Relaxed structures: P-62m Yb3Si5(10-10) on P213 FeSi(100)

2 cells of Yb3Si5(10-10) on 3 of FeSi(100), with [0001] along [010]; the film is strained by +4.8% and −3.7% in the plane and −1.3% along its normal. The learned potential PET-MAD placed the film on the substrate, for up to three pairs of terminations. DFT then relaxed up to 6 Å on each side of the interface, with the rest of the substrate held and the rest of the film rigid, and the same atoms of each slab alone.

The interface (66 Fe, 86 Si and 12 Yb atoms), relaxed in r2SCAN+rVV10:
164
Lattice="4.3987 0 0 0 13.196 0 0 0 48" pbc="T T F"
Si 3.885 1.784 6.775
Fe 1.69 2.608 6.809
Si 3.885 6.183 6.775
Fe 1.69 7.007 6.809
Si 3.885 10.582 6.775
Fe 1.69 11.405 6.809
Si 1.798 0.404 7.441
Si 1.798 4.802 7.441
Si 1.798 9.201 7.441
Fe 3.938 3.939 7.651
Fe 3.938 8.338 7.651
Fe 3.938 12.737 7.651
Fe 0.479 1.694 8.882
Si 2.604 2.604 8.919
Fe 0.479 6.093 8.882
Si 2.604 7.003 8.919
Fe 0.479 10.491 8.882
Si 2.604 11.401 8.919
Si 0.401 3.992 9.745
Si 0.401 8.391 9.745
Si 0.401 12.789 9.745
Fe 2.691 0.493 9.837
Fe 2.691 4.891 9.837
Fe 2.691 9.29 9.837
Fe 1.706 2.692 11.036
Fe 1.706 7.091 11.036
Fe 1.706 11.489 11.036
Si 3.991 1.797 11.133
Si 3.991 6.195 11.133
Si 3.991 10.594 11.133
Si 1.798 0.401 11.928
Si 1.798 4.8 11.928
Si 1.798 9.199 11.928
Fe 3.902 3.902 12.024
Fe 3.902 8.301 12.024
Fe 3.902 12.699 12.024
Fe 0.497 1.703 13.23
Fe 0.497 6.101 13.23
Fe 0.497 10.5 13.23
Si 2.601 2.601 13.325
Si 2.601 6.999 13.325
Si 2.601 11.398 13.325
Si 0.401 3.997 14.128
Si 0.401 8.396 14.128
Si 0.401 12.795 14.128
Fe 2.696 0.497 14.223
Fe 2.696 4.895 14.223
Fe 2.696 9.294 14.223
Fe 1.703 2.696 15.429
Fe 1.703 7.095 15.429
Fe 1.703 11.493 15.429
Si 3.997 1.798 15.524
Si 3.997 6.197 15.524
Si 3.997 10.595 15.524
Si 1.798 0.401 16.327
Si 1.798 4.8 16.327
Si 1.798 9.199 16.327
Fe 3.902 3.902 16.422
Fe 3.902 8.301 16.422
Fe 3.902 12.699 16.422
Fe 0.497 1.703 17.628
Fe 0.497 6.101 17.628
Fe 0.497 10.5 17.628
Si 2.601 2.601 17.724
Si 2.601 6.999 17.724
Si 2.601 11.398 17.724
Si 0.401 3.997 18.526
Si 0.401 8.396 18.526
Si 0.401 12.795 18.526
Fe 2.696 0.497 18.622
Fe 2.696 4.895 18.622
Fe 2.696 9.294 18.622
Fe 1.703 2.696 19.828
Fe 1.703 7.095 19.828
Fe 1.703 11.493 19.828
Si 3.997 1.798 19.923
Si 3.997 6.197 19.923
Si 3.997 10.595 19.923
Si 1.798 0.401 20.726
Si 1.798 4.8 20.726
Si 1.798 9.199 20.726
Fe 3.902 3.902 20.821
Fe 3.902 8.301 20.821
Fe 3.902 12.699 20.821
Fe 0.497 1.703 22.027
Fe 0.497 6.101 22.027
Fe 0.497 10.5 22.027
Si 2.601 2.601 22.122
Si 2.601 6.999 22.122
Si 2.601 11.398 22.122
Si 0.401 3.997 22.925
Si 0.401 8.396 22.925
Si 0.401 12.795 22.925
Fe 2.696 0.497 23.02
Fe 2.696 4.895 23.02
Fe 2.696 9.294 23.02
Fe 1.703 2.696 24.227
Fe 1.703 7.095 24.227
Fe 1.703 11.493 24.227
Si 3.997 1.798 24.322
Si 3.997 6.197 24.322
Si 3.997 10.595 24.322
Si 1.803 0.408 25.125
Si 1.794 4.796 25.133
Si 1.793 9.198 25.12
Fe 3.898 3.899 25.229
Fe 3.897 8.294 25.198
Fe 3.911 12.707 25.211
Fe 0.516 1.712 26.441
Fe 0.487 6.086 26.419
Fe 0.499 10.508 26.407
Si 2.597 6.994 26.52
Si 2.619 11.405 26.518
Si 2.613 2.621 26.555
Si 0.379 8.387 27.289
Si 0.447 12.778 27.304
Fe 2.727 0.52 27.384
Si 0.4 3.979 27.353
Fe 2.695 4.895 27.442
Fe 2.677 9.296 27.358
Fe 1.641 7.07 28.575
Fe 1.749 11.421 28.623
Fe 1.731 2.672 28.7
Si 4.022 10.54 28.742
Si 4.033 1.747 28.835
Si 3.923 6.206 28.85
Si 1.788 0.384 29.418
Si 1.6 9.205 29.428
Si 1.595 4.899 29.466
Fe 3.794 8.372 29.536
Fe 3.957 12.695 29.484
Fe 3.866 3.914 29.656
Si 2.522 2.684 31.044
Si 2.793 11.659 31.055
Si 2.917 5.03 31.384
Si 3.009 9.243 31.437
Yb 0.811 7.138 31.518
Yb 0.367 0.85 31.732
Yb 0.628 10.597 32.982
Yb 0.603 3.975 33.105
Si 2.666 12.705 33.245
Si 2.66 1.926 33.433
Si 2.9 6.195 33.366
Si 2.766 8.61 33.727
Yb 0.55 0.416 35.14
Si 2.805 4.566 35.099
Si 2.787 11.138 35.064
Yb 0.623 7.057 35.183
Si 2.796 1.761 36.771
Si 2.796 8.359 36.771
Yb 0.592 3.864 37.025
Si 2.791 6.039 36.971
Yb 0.592 10.462 37.025
Si 2.791 12.637 36.971
Yb 0.592 0.518 38.993
Si 2.792 2.648 38.954
Yb 0.592 7.116 38.993
Si 2.792 9.246 38.954
Si 2.789 4.977 39.088
Si 2.789 11.575 39.088
Yb 0.593 3.703 40.878
Yb 0.593 10.301 40.878
Si 2.788 1.628 40.994
Si 2.788 8.226 40.994

The strained slab of P-62m Yb3Si5(10-10) alone (20 Si and 12 Yb atoms), relaxed in r2SCAN+rVV10:
32
Lattice="4.3987 0 0 0 13.196 0 0 0 23.04" pbc="T T F"
Si 2.879 5.115 6.616
Si 2.879 11.713 6.616
Si 2.88 2.78 6.787
Si 2.88 9.379 6.787
Yb 0.68 0.686 6.877
Yb 0.68 7.284 6.877
Yb 0.68 3.98 8.54
Yb 0.68 10.578 8.54
Si 2.879 6.142 8.743
Si 2.879 12.74 8.743
Si 2.879 1.929 9.032
Si 2.879 8.527 9.032
Yb 0.68 0.482 10.643
Si 2.879 4.641 10.585
Yb 0.68 7.08 10.643
Si 2.879 11.239 10.585
Si 2.882 1.797 12.299
Si 2.882 8.395 12.299
Si 2.878 6.075 12.498
Si 2.878 12.673 12.498
Yb 0.678 3.9 12.552
Yb 0.678 10.498 12.552
Yb 0.678 0.554 14.52
Si 2.879 2.684 14.481
Yb 0.678 7.152 14.52
Si 2.879 9.282 14.481
Si 2.876 5.013 14.615
Si 2.876 11.611 14.615
Yb 0.68 3.74 16.406
Yb 0.68 10.338 16.406
Si 2.874 1.664 16.521
Si 2.874 8.262 16.521

The interface (66 Fe, 86 Si and 12 Yb atoms), relaxed in r2SCAN+rVV10:
164
Lattice="4.3987 0 0 0 13.196 0 0 0 48" pbc="T T F"
Si 3.885 1.784 6.848
Si 3.885 6.183 6.848
Si 3.885 10.582 6.848
Fe 1.69 2.608 6.882
Fe 1.69 7.007 6.882
Fe 1.69 11.405 6.882
Si 1.798 0.404 7.514
Si 1.798 4.802 7.514
Si 1.798 9.201 7.514
Fe 3.938 3.939 7.724
Fe 3.938 8.338 7.724
Fe 3.938 12.737 7.724
Fe 0.479 1.694 8.955
Si 2.604 2.604 8.992
Fe 0.479 6.093 8.955
Si 2.604 7.003 8.992
Fe 0.479 10.491 8.955
Si 2.604 11.401 8.992
Si 0.401 3.992 9.818
Si 0.401 8.391 9.818
Si 0.401 12.789 9.818
Fe 2.691 0.493 9.91
Fe 2.691 4.891 9.91
Fe 2.691 9.29 9.91
Fe 1.706 2.692 11.108
Fe 1.706 7.091 11.108
Fe 1.706 11.489 11.108
Si 3.991 1.797 11.206
Si 3.991 6.195 11.206
Si 3.991 10.594 11.206
Si 1.798 0.401 12.001
Si 1.798 4.8 12.001
Si 1.798 9.199 12.001
Fe 3.902 3.902 12.097
Fe 3.902 8.301 12.097
Fe 3.902 12.699 12.097
Fe 0.497 1.703 13.303
Fe 0.497 6.101 13.303
Fe 0.497 10.5 13.303
Si 2.601 2.601 13.398
Si 2.601 6.999 13.398
Si 2.601 11.398 13.398
Si 0.401 3.997 14.201
Si 0.401 8.396 14.201
Si 0.401 12.795 14.201
Fe 2.696 0.497 14.296
Fe 2.696 4.895 14.296
Fe 2.696 9.294 14.296
Fe 1.703 2.696 15.502
Fe 1.703 7.095 15.502
Fe 1.703 11.493 15.502
Si 3.997 1.798 15.597
Si 3.997 6.197 15.597
Si 3.997 10.595 15.597
Si 1.798 0.401 16.4
Si 1.798 4.8 16.4
Si 1.798 9.199 16.4
Fe 3.902 3.902 16.495
Fe 3.902 8.301 16.495
Fe 3.902 12.699 16.495
Fe 0.497 1.703 17.701
Fe 0.497 6.101 17.701
Fe 0.497 10.5 17.701
Si 2.601 2.601 17.797
Si 2.601 6.999 17.797
Si 2.601 11.398 17.797
Si 0.401 3.997 18.599
Si 0.401 8.396 18.599
Si 0.401 12.795 18.599
Fe 2.696 0.497 18.695
Fe 2.696 4.895 18.695
Fe 2.696 9.294 18.695
Fe 1.703 2.696 19.901
Fe 1.703 7.095 19.901
Fe 1.703 11.493 19.901
Si 3.997 1.798 19.996
Si 3.997 6.197 19.996
Si 3.997 10.595 19.996
Si 1.798 0.401 20.799
Si 1.798 4.8 20.799
Si 1.798 9.199 20.799
Fe 3.902 3.902 20.894
Fe 3.902 8.301 20.894
Fe 3.902 12.699 20.894
Fe 0.497 1.703 22.1
Fe 0.497 6.101 22.1
Fe 0.497 10.5 22.1
Si 2.601 2.601 22.195
Si 2.601 6.999 22.195
Si 2.601 11.398 22.195
Si 0.401 3.997 22.998
Si 0.401 8.396 22.998
Si 0.401 12.795 22.998
Fe 2.696 0.497 23.093
Fe 2.696 4.895 23.093
Fe 2.696 9.294 23.093
Fe 1.703 2.696 24.299
Fe 1.703 7.095 24.299
Fe 1.703 11.493 24.299
Si 3.997 1.798 24.395
Si 3.997 6.197 24.395
Si 3.997 10.595 24.395
Si 1.797 0.403 25.197
Si 1.803 4.8 25.205
Si 1.792 9.199 25.2
Fe 3.908 3.902 25.3
Fe 3.902 8.299 25.277
Fe 3.902 12.71 25.28
Fe 0.505 1.721 26.5
Fe 0.499 6.091 26.496
Fe 0.484 10.511 26.489
Si 2.612 2.615 26.602
Si 2.612 6.991 26.589
Si 2.598 11.407 26.58
Si 0.432 4.003 27.421
Si 0.386 8.392 27.385
Fe 2.69 9.322 27.439
Si 0.381 12.778 27.385
Fe 2.696 0.506 27.463
Fe 2.726 4.882 27.528
Fe 1.678 7.027 28.647
Si 4.078 1.815 28.731
Fe 1.681 11.464 28.67
Fe 1.766 2.644 28.755
Si 3.919 10.645 28.942
Si 3.929 6.193 28.991
Si 1.659 9.182 29.442
Si 1.605 0.419 29.502
Si 1.665 4.765 29.547
Fe 3.84 8.382 29.643
Fe 3.797 12.931 29.842
Fe 3.816 3.952 30.003
Si 3.051 1.892 30.799
Yb 1.378 11.342 31.333
Yb 1.364 6.778 31.368
Si 3.55 8.865 31.761
Si 3.573 0.046 32.326
Si 3.549 4.755 32.33
Yb 1.198 2.524 32.775
Si 3.576 10.881 33.115
Si 3.549 6.98 33.315
Yb 1.364 8.892 33.774
Si 3.547 1.184 34.602
Si 3.491 3.608 34.598
Yb 1.337 5.646 34.821
Yb 1.364 12.319 34.752
Si 3.551 10.005 35.23
Si 3.532 7.503 35.759
Yb 1.347 2.616 36.816
Si 3.55 5.071 36.821
Yb 1.347 9.214 36.816
Si 3.55 11.669 36.821
Si 3.547 1.388 38.657
Si 3.547 7.986 38.657
Si 3.55 3.719 38.769
Si 3.55 10.317 38.769
Yb 1.348 5.902 38.865
Yb 1.348 12.5 38.865
Si 3.546 0.48 40.81
Yb 1.348 2.603 40.839
Si 3.546 7.078 40.81
Yb 1.348 9.201 40.839
Si 3.543 4.771 40.853
Si 3.543 11.37 40.853

The strained slab of P-62m Yb3Si5(10-10) alone (20 Si and 12 Yb atoms), relaxed in r2SCAN+rVV10:
32
Lattice="4.3987 0 0 0 13.196 0 0 0 23.04" pbc="T T F"
Si 3.598 1.625 6.915
Si 3.598 8.223 6.916
Yb 1.399 6.194 7.005
Yb 1.399 12.792 7.005
Si 3.599 4.675 8.463
Si 3.599 11.273 8.463
Yb 1.399 2.561 8.798
Yb 1.399 9.159 8.798
Si 3.599 0.437 8.905
Si 3.599 7.035 8.906
Yb 1.4 5.771 10.528
Yb 1.4 12.369 10.528
Si 3.598 3.597 10.651
Si 3.598 10.195 10.651
Si 3.598 1.176 11.227
Si 3.598 7.774 11.227
Yb 1.398 2.714 12.483
Si 3.601 5.169 12.488
Yb 1.398 9.312 12.483
Si 3.601 11.767 12.488
Si 3.597 1.486 14.324
Si 3.597 8.084 14.324
Si 3.601 3.817 14.436
Si 3.601 10.415 14.436
Yb 1.398 6 14.533
Yb 1.398 12.598 14.533
Si 3.597 0.578 16.477
Yb 1.399 2.701 16.506
Si 3.594 4.869 16.52
Si 3.597 7.176 16.477
Yb 1.399 9.299 16.506
Si 3.594 11.467 16.52
